Relaxed surfaces of TbLu3Fe4Si8 (Pm)

Miller indices refer to the conventional cell with roughly a = 4.2 Å, b = 7.8 Å, c = 7.8 Å, beta = 103.7°. A slab's termination, or an adsorbate's site, needn't be the most stable one. Unless it was free, the lattice is the bulk crystal's, which may come from another functional.

A (12-2) slab (20 Fe, 15 Lu, 40 Si and 5 Tb atoms), relaxed in r2SCAN with the first 24 atoms held:
80
Lattice="10.0501 0 0 4.5336 10.0994 0 0 0 27.3413" pbc="T T F"
Si 10.632 4.85 11.428
Si 7.873 9.935 11.456
Fe 7.999 1.696 12.237
Fe 5.237 6.748 12.235
Fe 4.866 3.888 12.633
Fe 12.158 8.952 12.644
Si 2.213 0.721 13.438
Si 9.495 5.773 13.435
Lu 5.404 0.653 13.521
Si 6.879 3.196 13.494
Tb 2.616 5.694 13.532
Si 4.121 8.251 13.498
Si 8.749 0.389 13.846
Lu 10.205 2.931 13.819
Si 5.987 5.445 13.839
Lu 7.447 7.987 13.824
Si 3.34 2.842 13.899
Si 10.632 7.927 13.928
Fe 7.995 4.741 14.706
Fe 5.241 9.788 14.709
Fe 7.624 1.88 15.104
Fe 4.866 6.944 15.116
Si 2.203 3.766 15.906
Si 9.505 8.812 15.91
Fe 2.106 2.684 7.777
Fe 9.43 7.674 7.772
Si 4.082 2.207 8.507
Si 11.406 7.235 8.493
Si 6.98 4.598 8.612
Tb 7.265 9.733 8.619
Si 14.261 9.672 8.607
Lu 10.017 4.704 8.678
Si 3.055 4.379 8.836
Si 10.362 9.427 8.809
Si 10.57 1.779 8.975
Lu 7.616 1.865 9.031
Si 7.815 6.789 8.96
Lu 4.845 6.92 9.029
Fe 5.229 3.691 9.708
Fe 12.524 8.749 9.7
Fe 4.867 0.871 10.134
Fe 12.163 5.911 10.135
Si 6.857 0.135 11.01
Si 9.568 2.72 11.007
Si 4.105 5.178 11.006
Si 6.794 7.784 10.997
Lu 2.635 2.651 11.068
Tb 9.905 7.696 11.071
Si 5.993 2.406 11.359
Lu 7.481 4.948 11.407
Si 13.283 7.468 11.354
Lu 4.731 10.002 11.406
Lu 12.662 8.737 15.938
Si 9.623 1.177 15.994
Tb 5.35 3.681 15.953
Si 6.877 6.233 15.987
Lu 2.919 0.929 16.272
Si 8.747 3.453 16.346
Lu 10.205 5.985 16.271
Si 6.008 8.505 16.337
Si 6.063 0.836 16.351
Si 3.282 5.914 16.352
Fe 10.751 2.72 17.212
Fe 7.997 7.771 17.213
Fe 4.88 9.985 17.642
Fe 7.63 4.959 17.66
Lu 5.243 6.765 18.313
Tb 8.014 1.728 18.44
Si 5.014 1.823 18.369
Si 12.323 6.856 18.361
Si 9.812 4.277 18.509
Si 7.051 9.31 18.515
Lu 2.822 3.935 18.676
Lu 10.131 8.977 18.663
Si 13.187 9.027 18.737
Si 1.484 1.395 18.837
Si 5.87 4.031 18.787
Si 8.776 6.458 18.85
Fe 3.448 0.919 19.577
Fe 10.744 5.98 19.575

A (001) slab (8 Fe, 6 Lu, 16 Si and 2 Tb atoms), relaxed in r2SCAN with the first 8 atoms held:
32
Lattice="4.2127 0 0 0 7.8385 0 0 0 29.0794" pbc="T T F"
Lu 2.054 1.964 12.956
Lu 2.054 5.875 12.956
Si 0.009 0 13.789
Si 0.019 3.919 13.793
Si 0.016 1.982 15.286
Si 0.016 5.856 15.286
Tb 2.179 0 16.103
Lu 2.189 3.919 16.135
Si 1.951 2.05 7.778
Si 1.951 5.788 7.778
Tb 4.057 0 8.382
Lu 4.072 3.919 8.499
Fe 1.616 1.964 9.937
Fe 1.616 5.875 9.937
Si 3.768 1.954 10.733
Si 3.768 5.884 10.733
Si 2.336 0 10.793
Si 2.329 3.919 10.798
Fe 0.276 0 11.572
Fe 0.266 3.919 11.575
Fe 3.987 1.968 17.526
Fe 3.987 5.871 17.526
Si 1.922 1.962 18.314
Si 1.922 5.876 18.314
Si 0.48 0 18.378
Si 0.49 3.919 18.372
Fe 2.636 0 19.174
Fe 2.642 3.919 19.168
Lu 0.167 1.96 20.629
Lu 0.167 5.879 20.629
Si 2.279 0 21.324
Si 2.28 3.919 21.318

A (12-1) slab (16 Fe, 12 Lu, 32 Si and 4 Tb atoms), relaxed in r2SCAN with the first 28 atoms held:
64
Lattice="7.9568 0 0 -2.507 11.2314 0 0 0 26.1914" pbc="T T F"
Si 7.258 2.565 11.149
Si 5.998 8.187 11.143
Lu 5.811 5.241 11.273
Lu 4.558 10.862 11.278
Fe 2.782 4.888 11.609
Fe 1.529 10.516 11.623
Fe 5.223 1.923 11.775
Fe 3.967 7.542 11.772
Lu 2.183 1.581 12.109
Tb 0.896 7.196 12.109
Si 0.726 4.238 12.224
Si -0.527 9.885 12.257
Si 4.185 3.589 12.883
Si 2.932 9.21 12.888
Si 5.081 0.347 13.311
Si 3.827 5.97 13.304
Si -0.706 5.307 13.95
Si -1.952 10.916 13.956
Lu 7.065 2.36 14.08
Lu 5.811 7.982 14.085
Fe 4.036 2.007 14.416
Fe 2.782 7.636 14.43
Fe 5.221 4.662 14.579
Fe 3.97 10.274 14.582
Tb 2.15 4.315 14.916
Lu 0.93 9.932 14.915
Si 1.98 1.357 15.031
Si 0.726 7.004 15.064
Si 3.94 0.593 7.73
Si 2.658 6.148 7.73
Si 6.106 5.28 8.452
Si 4.849 10.926 8.454
Lu 5.944 2.456 8.617
Lu 4.665 8.071 8.606
Fe 2.816 2.161 8.793
Fe 1.564 7.732 8.787
Fe 3.966 4.789 8.904
Fe 2.723 10.436 8.906
Si 0.714 1.519 9.326
Si -0.546 7.094 9.307
Tb -0.302 10.082 9.321
Lu 0.963 4.478 9.368
Si 4.177 0.866 10.089
Si 2.934 6.469 10.083
Si 2.555 8.86 10.448
Si 3.813 3.235 10.466
Si 5.441 0.703 15.743
Si 4.198 6.321 15.735
Si 5.065 3.08 16.114
Si 3.829 8.692 16.111
Si 0.564 2.457 16.848
Lu -0.926 5.087 16.817
Lu -2.185 10.691 16.82
Si -0.682 8.049 16.861
Fe 4.052 4.774 17.313
Fe 2.781 10.355 17.287
Fe 6.451 1.8 17.399
Fe 5.188 7.404 17.407
Lu 2.064 7.113 17.585
Tb 3.287 1.493 17.695
Si 0.634 9.84 17.736
Si 1.89 4.278 17.78
Si 5.387 3.41 18.46
Si 4.098 9.002 18.46

A (021) slab (12 Fe, 9 Lu, 24 Si and 3 Tb atoms), relaxed in r2SCAN with the first 20 atoms held:
48
Lattice="4.2127 0 0 0.5224 17.0956 0 0 0 25.5488" pbc="T T F"
Tb 2.179 1.398 10.878
Lu 0.343 9.974 10.893
Lu 0.209 6.252 11.173
Lu 2.576 14.796 11.18
Si 0.473 3.432 11.928
Si 2.85 11.977 11.926
Si 2.383 8.331 12.225
Fe 2.632 4.131 12.288
Fe 0.792 12.68 12.289
Si 0.538 16.858 12.265
Fe 3.986 1.75 13.275
Si 2.376 6.092 13.3
Fe 2.141 10.306 13.259
Si 0.541 14.643 13.302
Si 1.927 2.462 13.636
Si 4.294 11.013 13.63
Tb 0.334 8.148 14.361
Lu 2.711 16.725 14.376
Lu 0.209 4.451 14.663
Lu 2.576 13.003 14.656
Lu 0.343 8.053 8.006
Lu 2.695 16.563 7.985
Si 0.586 5.285 8.416
Si 2.945 13.808 8.421
Si 4.256 1.534 8.713
Si 2.415 10.105 8.751
Fe 2.716 6 8.866
Fe 0.862 14.518 8.866
Fe 4.003 3.593 9.726
Fe 2.149 12.134 9.749
Si 2.446 7.967 9.878
Si 0.581 16.49 9.875
Si 1.943 4.258 10.085
Si 4.303 12.786 10.091
Si 0.471 1.643 15.469
Si 2.828 10.181 15.475
Si 2.33 6.444 15.682
Si 0.481 15.011 15.668
Fe 2.624 2.292 15.809
Fe 0.772 10.841 15.813
Fe 2.078 8.424 16.709
Fe 4.427 16.991 16.674
Si 2.358 4.313 16.812
Si 0.504 12.865 16.784
Si 1.823 0.618 17.126
Si 4.202 9.158 17.151
Lu 0.219 6.38 17.556
Tb 2.581 14.915 17.647

A (023) slab (20 Fe, 15 Lu, 40 Si and 5 Tb atoms), relaxed in r2SCAN with the first 24 atoms held:
80
Lattice="4.2127 0 0 0.5224 27.9964 0 0 0 24.8895" pbc="T T F"
Lu 4.421 11.501 10.568
Lu 2.576 25.493 10.573
Si 1.927 6.988 10.819
Si 4.294 20.992 10.815
Si 0.482 5.386 11.944
Si 2.841 19.386 11.946
Tb 2.179 0.853 12.151
Lu 0.343 14.869 12.178
Fe 3.986 3.273 12.268
Si 2.376 10.304 12.334
Fe 2.141 17.256 12.278
Si 0.541 24.304 12.337
Si 2.383 12.781 12.516
Si 0.538 26.742 12.54
Fe 2.637 5.815 12.608
Fe 0.787 19.813 12.607
Lu 0.209 8.202 12.7
Lu 2.576 22.207 12.695
Si 1.927 3.702 12.942
Si 4.294 17.694 12.946
Si 0.473 2.096 14.073
Si 2.85 16.092 14.071
Tb 0.334 11.56 14.277
Lu 2.711 25.575 14.304
Si 0.53 12.073 7.681
Si 2.884 26.056 7.681
Tb 2.301 7.383 7.942
Lu 0.46 21.384 8.033
Fe 3.941 9.99 8.11
Si 2.489 16.847 8.149
Fe 2.082 23.958 8.088
Si 0.154 2.867 8.157
Si 2.492 19.3 8.226
Si 0.122 5.258 8.282
Fe 2.653 12.423 8.382
Fe 0.794 26.4 8.376
Lu 2.162 0.77 8.469
Lu 0.311 14.775 8.476
Si 1.884 10.298 8.621
Si 4.238 24.274 8.596
Si 0.466 8.667 9.759
Si 2.83 22.677 9.766
Lu 2.242 4.133 10.02
Tb 0.385 18.123 9.976
Fe 3.991 6.537 10.132
Fe 2.149 20.552 10.117
Si 2.422 13.632 10.215
Si 0.566 27.622 10.202
Si 4.247 2.077 10.4
Si 2.406 16.046 10.421
Fe 2.612 9.108 10.467
Fe 0.762 23.114 10.466
Fe 2.167 13.971 14.411
Fe 4.543 27.96 14.419
Si 2.364 7.003 14.457
Si 0.515 21.006 14.463
Si 2.351 9.42 14.666
Fe 0.785 16.529 14.748
Si 0.503 23.45 14.657
Fe 2.626 2.548 14.764
Lu 0.156 4.945 14.867
Lu 2.521 18.93 14.858
Si 1.951 0.416 15.117
Si 4.311 14.405 15.128
Si 2.89 12.792 16.291
Si 1.075 26.838 16.3
Lu 0.238 8.296 16.392
Fe 2.136 10.647 16.507
Tb 2.603 22.291 16.469
Fe 4.507 24.713 16.473
Si 2.271 3.811 16.621
Si 0.427 17.769 16.607
Si 2.25 6.211 16.709
Si 0.414 20.154 16.702
Lu 0.099 1.724 16.849
Fe 0.837 13.12 16.813
Lu 2.446 15.678 16.848
Fe 3.231 27.156 16.8
Si 4.257 11.01 17.211
Si 2.421 25.069 17.194

A (021) slab (24 Fe, 18 Lu, 48 Si and 6 Tb atoms), relaxed in r2SCAN with the first 40 atoms held:
96
Lattice="8.4254 0 0 0.5224 17.0956 0 0 0 25.8438" pbc="T T F"
Tb 2.179 1.398 11.173
Tb 6.392 1.398 11.173
Lu 0.343 9.974 11.188
Lu 4.556 9.974 11.188
Lu 0.209 6.252 11.468
Lu 4.421 6.252 11.468
Lu 2.576 14.796 11.475
Lu 6.789 14.796 11.475
Si 0.473 3.432 12.222
Si 4.686 3.432 12.222
Si 2.85 11.977 12.221
Si 7.063 11.977 12.221
Si 2.383 8.331 12.52
Si 6.596 8.331 12.52
Fe 2.632 4.131 12.583
Fe 6.845 4.131 12.583
Fe 0.792 12.68 12.584
Fe 5.005 12.68 12.584
Si 0.538 16.858 12.56
Si 4.751 16.858 12.56
Fe 3.986 1.75 13.57
Fe 8.199 1.75 13.57
Si 2.376 6.092 13.595
Si 6.589 6.092 13.595
Fe 2.141 10.306 13.554
Fe 6.353 10.306 13.554
Si 0.541 14.643 13.597
Si 4.754 14.643 13.597
Si 1.927 2.462 13.931
Si 6.14 2.462 13.931
Si 4.294 11.013 13.925
Si 8.507 11.013 13.925
Tb 0.334 8.148 14.656
Tb 4.547 8.148 14.656
Lu 2.711 16.725 14.671
Lu 6.924 16.725 14.671
Lu 0.209 4.451 14.958
Lu 4.421 4.451 14.958
Lu 2.576 13.003 14.951
Lu 6.789 13.003 14.951
Tb 0.434 11.739 7.918
Lu 2.254 3.184 8.027
Lu 4.553 7.94 8.295
Lu 0.327 8.015 8.291
Lu 2.709 16.476 8.273
Lu 6.883 16.555 8.273
Si 4.725 5.194 8.663
Si 0.481 5.281 8.667
Si 2.885 13.732 8.675
Si 7.059 13.834 8.689
Si 0.057 1.527 8.976
Si 4.278 1.509 8.98
Fe 2.626 5.965 9.049
Si 2.439 10.051 9.032
Si 6.64 10.095 9.026
Fe 0.784 14.502 9.046
Fe 6.83 5.996 9.125
Fe 4.985 14.525 9.139
Fe 3.961 3.559 10.042
Fe 8.233 3.581 10
Fe 6.379 12.134 10.019
Fe 2.114 12.091 10.055
Si 0.582 16.448 10.144
Si 2.433 7.897 10.163
Si 6.643 7.945 10.168
Si 4.774 16.464 10.18
Si 6.144 4.248 10.375
Si 4.291 12.774 10.383
Si 1.942 4.342 10.482
Si 8.521 12.873 10.472
Si 0.475 1.665 15.765
Si 4.67 1.652 15.77
Si 2.822 10.205 15.772
Si 7.037 10.196 15.765
Si 2.414 6.436 16.039
Si 0.571 15.013 16.019
Si 4.618 14.979 16.034
Fe 2.611 2.292 16.096
Fe 6.833 2.29 16.101
Si 6.471 6.417 16.063
Fe 4.976 10.837 16.097
Fe 0.765 10.859 16.1
Fe 8.598 17.037 16.912
Si 2.227 4.269 17.044
Fe 2.043 8.464 16.963
Fe 6.317 8.483 16.977
Si 8.814 12.842 17.026
Fe 4.461 17.021 16.952
Si 6.796 4.281 17.082
Si 4.918 12.831 17.054
Si 1.814 0.498 17.364
Si 4.187 9.093 17.407
Si 6.031 0.644 17.454
Si 8.417 9.188 17.46
Lu 0.238 6.389 17.848
Tb 6.809 14.929 17.952

A (102) slab (20 Fe, 15 Lu, 40 Si and 5 Tb atoms), relaxed in r2SCAN with the first 24 atoms held:
80
Lattice="7.8385 0 0 0 12.7746 0 0 0 27.1069" pbc="T T F"
Si 1.982 12.338 11.635
Si 5.856 12.338 11.635
Si 0 7.472 11.899
Si 3.919 7.481 11.902
Si 1.963 8.687 12.7
Si 5.876 8.687 12.7
Si 0 3.835 12.932
Si 3.919 3.841 12.941
Fe 1.969 10.817 13.283
Fe 5.87 10.817 13.283
Lu 1.964 5.975 13.478
Lu 5.875 5.975 13.478
Tb 0 0.817 13.578
Lu 3.919 0.805 13.609
Fe 0 8.74 13.815
Fe 3.919 8.743 13.819
Si 1.982 2.95 14.14
Si 5.856 2.95 14.14
Si 0 10.859 14.404
Si 3.919 10.868 14.407
Si 1.963 12.074 15.205
Si 5.876 12.074 15.205
Si 0 7.222 15.437
Si 3.919 7.228 15.446
Si 1.96 1.768 7.789
Si 5.879 1.768 7.789
Si 0 9.897 8.045
Si 3.919 9.903 8.096
Fe 1.955 3.899 8.302
Fe 5.884 3.899 8.302
Fe 0 1.907 8.728
Fe 3.919 1.909 8.732
Tb 0 6.927 8.673
Lu 1.962 11.967 8.675
Lu 5.877 11.967 8.675
Lu 3.919 6.964 8.837
Si 1.966 9.062 9.224
Si 5.872 9.062 9.224
Si 0 4.07 9.322
Si 3.919 4.088 9.304
Si 1.959 5.292 10.111
Si 5.88 5.292 10.111
Si 0 0.472 10.436
Si 3.919 0.469 10.44
Fe 1.961 7.42 10.762
Fe 5.877 7.42 10.762
Lu 1.97 2.603 10.95
Lu 5.869 2.603 10.95
Tb 0 10.237 11.139
Lu 3.919 10.225 11.164
Fe 0 5.338 11.275
Fe 3.919 5.338 11.28
Fe 1.97 1.448 15.818
Fe 5.869 1.448 15.818
Lu 1.959 9.328 15.93
Lu 5.88 9.328 15.93
Tb 0 4.189 16.101
Lu 3.919 4.183 16.141
Fe 0 12.133 16.331
Fe 3.919 12.151 16.325
Si 1.973 6.332 16.656
Si 5.865 6.332 16.656
Si 0 1.48 16.978
Si 3.919 1.494 16.997
Si 1.96 2.687 17.797
Si 5.878 2.687 17.797
Si 0 10.497 17.848
Si 3.919 10.515 17.838
Lu 1.958 12.602 18.272
Lu 5.881 12.602 18.272
Fe 1.968 4.865 18.365
Fe 5.87 4.865 18.365
Lu 3.919 7.615 18.403
Tb 0 7.591 18.494
Fe 0 2.819 18.819
Fe 3.919 2.886 18.807
Si 1.985 9.703 19.006
Si 5.854 9.703 19.006
Si 0 4.946 19.301
Si 3.919 5.026 19.31

A (10-2) slab (16 Fe, 12 Lu, 32 Si and 4 Tb atoms), relaxed in r2SCAN with the first 24 atoms held:
64
Lattice="7.8385 0 0 0 10.0501 0 0 0 27.0451" pbc="T T F"
Lu 1.964 7.137 11.327
Lu 5.875 7.137 11.327
Si 1.982 3.952 11.445
Si 5.856 3.952 11.445
Si 0 5.088 12.42
Si 3.919 5.079 12.425
Tb 0 1.918 12.546
Lu 3.919 1.888 12.532
Si 0 8.597 12.942
Si 3.919 8.593 12.951
Fe 1.969 9.718 12.987
Fe 5.87 9.718 12.987
Fe 0 6.589 14.058
Fe 3.919 6.584 14.062
Si 1.963 7.704 14.092
Si 5.876 7.704 14.092
Lu 1.964 4.379 14.512
Lu 5.875 4.379 14.512
Si 1.982 1.194 14.629
Si 5.856 1.194 14.629
Si 0 2.33 15.605
Si 3.919 2.321 15.609
Tb 0 9.21 15.73
Lu 3.919 9.179 15.716
Si 1.969 3.007 7.522
Si 5.869 3.007 7.522
Fe 0 2.072 7.741
Fe 3.919 2.064 7.753
Lu 1.966 9.836 8.236
Lu 5.873 9.836 8.236
Si 1.975 6.77 8.279
Si 5.864 6.77 8.279
Tb 0 4.595 9.225
Lu 3.919 4.561 9.236
Si 0 7.757 9.303
Si 3.919 7.753 9.313
Si 0 1.303 9.743
Si 3.919 1.299 9.757
Fe 1.969 2.442 9.771
Fe 5.869 2.442 9.771
Si 1.962 0.438 10.918
Si 5.876 0.438 10.918
Fe 0 9.352 10.874
Fe 3.919 9.351 10.883
Si 0 5.83 16.14
Si 3.919 5.795 16.12
Fe 1.975 6.954 16.177
Fe 5.863 6.954 16.177
Fe 0 3.816 17.278
Fe 3.919 3.8 17.271
Si 1.962 4.945 17.297
Si 5.876 4.945 17.297
Lu 1.945 1.693 17.782
Lu 5.894 1.693 17.782
Si 1.978 8.568 17.764
Si 5.86 8.568 17.764
Lu 3.919 6.472 18.791
Si 0 9.591 18.784
Si 3.919 9.585 18.764
Tb 0 6.485 18.906
Fe 1.992 4.111 19.281
Fe 5.846 4.111 19.281
Si 3.919 3.104 19.487
Si 0 3.224 19.511

A (10-3) slab (20 Fe, 15 Lu, 40 Si and 5 Tb atoms), relaxed in r2SCAN with the first 24 atoms held:
80
Lattice="7.8385 0 0 0 13.1982 0 0 0 26.3016" pbc="T T F"
Si 1.963 8.863 11.164
Si 5.876 8.863 11.164
Si 0 3.283 11.335
Si 3.919 3.272 11.338
Si 1.982 12.169 12.539
Si 5.856 12.169 12.539
Si 0 6.562 12.688
Si 3.919 6.556 12.695
Fe 1.969 7.639 13.002
Fe 5.87 7.639 13.002
Tb 0 9.929 13.117
Lu 3.919 9.903 13.096
Lu 1.964 2.09 13.193
Lu 5.875 2.09 13.193
Fe 0 4.344 13.287
Fe 3.919 4.339 13.289
Si 1.963 5.418 13.588
Si 5.876 5.418 13.588
Si 0 13.036 13.76
Si 3.919 13.026 13.762
Si 1.982 8.724 14.964
Si 5.856 8.724 14.964
Si 0 3.117 15.112
Si 3.919 3.111 15.12
Si 3.919 0.173 7.577
Si 0 0.505 7.737
Si 1.97 5.816 7.756
Si 5.869 5.816 7.756
Tb 0 3.458 8.188
Fe 2.108 1.331 8.261
Fe 5.73 1.331 8.261
Lu 3.919 3.575 8.302
Lu 1.97 8.907 8.415
Lu 5.868 8.907 8.415
Fe 3.919 11.174 8.434
Fe 0 11.277 8.455
Si 1.968 12.274 8.499
Si 5.871 12.274 8.499
Si 0 6.583 8.955
Si 3.919 6.582 8.972
Si 1.976 2.395 10.182
Si 5.863 2.395 10.182
Si 0 10.008 10.226
Si 3.919 9.988 10.257
Fe 1.972 11.09 10.534
Fe 5.866 11.09 10.534
Tb 0 0.109 10.644
Lu 3.919 0.09 10.575
Lu 1.961 5.493 10.802
Lu 5.877 5.493 10.802
Fe 0 7.777 10.856
Fe 3.919 7.774 10.871
Fe 1.969 4.208 15.439
Fe 5.87 4.208 15.439
Tb 0 6.53 15.508
Lu 3.919 6.505 15.485
Fe 3.919 0.89 15.747
Lu 1.957 11.915 15.677
Lu 5.881 11.915 15.677
Fe 0 0.892 15.758
Si 1.959 1.978 16.041
Si 5.88 1.978 16.041
Si 0 9.637 16.095
Si 3.919 9.632 16.091
Si 1.978 5.425 17.357
Si 5.86 5.425 17.357
Fe 1.979 0.721 17.823
Fe 5.859 0.721 17.823
Si 0 12.91 17.8
Si 3.919 12.871 17.757
Lu 3.919 3.088 17.859
Tb 0 3.086 17.954
Lu 1.966 8.535 18.024
Lu 5.872 8.535 18.024
Fe 3.919 10.638 18.025
Fe 0 10.657 18.02
Si 3.919 6.246 18.536
Si 0 6.234 18.565
Si 1.959 11.564 18.599
Si 5.879 11.564 18.599
